Relaxed point defects in Ga3AlN4 (Pm)

Each is one defect in a periodic cell, named by the atoms that it adds and removes. Nearby atoms may have rearranged, and its site needn't be the most stable one. Unless it was free, the lattice is the bulk crystal's, which may come from another functional.

V in place of one Al atom (Al7Ga24N32V, charge -4, atomic moments summing to 3.1 μB), loosely relaxed in HSE06:
64
Lattice="-5.1353 6.3268 -5.4771 -5.1353 -6.3268 -5.4771 -5.1427 6.3268 5.4768" pbc="T T T"
N -8.318 -1.589 -8.262
Ga -10.315 1.554 -8.209
N -8.396 1.551 -8.131
Ga -7.7 -3.163 -7.284
Ga -7.714 -0.004 -7.312
Ga -7.73 3.147 -7.331
N -10.909 3.17 -7.277
Ga -10.255 3.17 -5.465
Ga -5.137 3.174 -5.47
N -13.453 6.112 -5.536
N -8.391 6.302 -5.492
Ga -10.231 0.005 -5.445
N -8.276 -0.026 -5.411
N -8.297 3.171 -5.429
N -5.791 -1.666 -4.611
Al -7.674 -1.636 -4.584
N -10.93 1.59 -4.562
Al -7.689 1.575 -4.587
N -5.804 1.557 -4.597
Al -12.845 4.717 -4.57
N -10.958 4.73 -4.572
Al -7.684 4.788 -4.619
N -5.807 4.75 -4.603
N -6.117 -4.96 -4.349
N -8.323 4.803 -2.866
N -8.307 -1.614 -2.812
Ga -5.133 -1.619 -2.799
N -3.177 -1.572 -2.806
N -8.299 1.582 -2.815
Ga -5.12 1.565 -2.776
N -3.169 1.582 -2.785
Ga -10.269 4.748 -2.755
Ga -5.132 4.767 -2.792
Ga -10.354 7.911 -2.763
Ga -10.253 1.598 -2.711
N -8.425 7.919 -2.708
N -5.758 -0.019 -1.876
N -10.917 3.185 -1.851
Ga -7.647 3.224 -1.939
N -5.7 3.161 -1.885
Ga -7.709 -0.023 -1.841
Ga -2.569 -0.001 -1.824
N -10.91 6.314 -1.819
Ga -7.715 6.335 -1.82
N -5.769 6.283 -1.76
N -10.924 9.501 -1.816
Ga -7.722 9.48 -1.813
N -8.139 3.555 -0.192
Ga -5.216 0.005 -0.012
Ga -10.217 0.174 0.015
Ga -10.127 2.927 -0.015
Ga -5.196 3.175 -0.002
N -3.208 3.152 0.032
Ga -10.263 6.266 0.004
N -8.31 6.41 0.058
N -8.316 9.463 0.058
V -7.974 1.765 0.709
N -5.754 1.591 0.888
Al -7.642 4.854 0.898
Al -7.687 7.932 0.92
Al -2.753 1.537 0.956
N -5.758 4.787 0.951
Ga -5.119 4.752 2.76
N -5.775 6.333 3.647

V in place of one Al atom (Al7Ga24N32V, charge -1, atomic moments summing to 2.6 μB), loosely relaxed in HSE06:
64
Lattice="-5.1353 6.3268 -5.4771 -5.1353 -6.3268 -5.4771 -5.1427 6.3268 5.4768" pbc="T T T"
N -8.324 -1.587 -8.266
Ga -10.284 1.577 -8.206
N -8.38 1.575 -8.101
Ga -7.713 -0.003 -7.299
N -10.912 3.173 -7.302
Ga -7.71 3.155 -7.304
Ga -10.27 -0.003 -5.478
Ga -5.133 0.003 -5.472
Ga -10.27 3.166 -5.477
Ga -5.135 3.161 -5.472
N -13.504 6.162 -5.533
N -8.291 6.325 -5.459
N -8.312 -0.012 -5.421
N -8.313 3.173 -5.42
N -5.784 -4.745 -4.581
Al -7.713 -1.587 -4.578
N -5.828 -1.57 -4.57
N -10.949 1.58 -4.576
Al -7.718 1.581 -4.574
N -5.824 1.582 -4.575
Al -12.855 4.728 -4.584
N -10.956 4.741 -4.582
N -5.831 4.733 -4.57
Al -7.716 4.752 -4.581
N -8.332 -1.606 -2.809
Ga -5.138 -1.587 -2.759
N -3.188 -1.582 -2.788
Ga -10.271 1.58 -2.757
N -8.32 1.581 -2.784
Ga -5.146 1.58 -2.756
N -3.192 1.58 -2.789
Ga -5.138 4.749 -2.761
Ga -10.283 4.752 -2.766
N -8.336 4.769 -2.813
Ga -10.274 7.908 -2.773
N -8.304 7.907 -2.784
N -10.912 3.164 -1.854
Ga -7.716 3.196 -1.857
Ga -7.717 -0.03 -1.846
N -5.76 -0.005 -1.839
Ga -2.576 -0.001 -1.839
N -5.76 3.167 -1.837
Ga -2.576 3.162 -1.842
N -10.897 6.326 -1.827
Ga -7.724 6.325 -1.822
N -5.78 6.312 -1.823
N -10.896 9.488 -1.826
Ga -7.722 9.489 -1.823
N -8.376 3.348 -0.069
Ga -5.136 0.004 0.001
Ga -10.29 3.194 -0.022
Ga -5.129 3.159 0.003
N -3.148 3.165 0.018
N -8.316 6.361 0.041
N -8.316 9.461 0.041
Ga -10.282 12.622 -0.018
V -7.792 1.616 0.872
N -5.702 1.582 0.891
Al -2.569 1.58 0.898
N -5.817 4.748 0.897
Al -7.714 4.766 0.896
Al -7.71 7.91 0.908
Ga -5.143 4.736 2.713
N -5.776 6.323 3.625
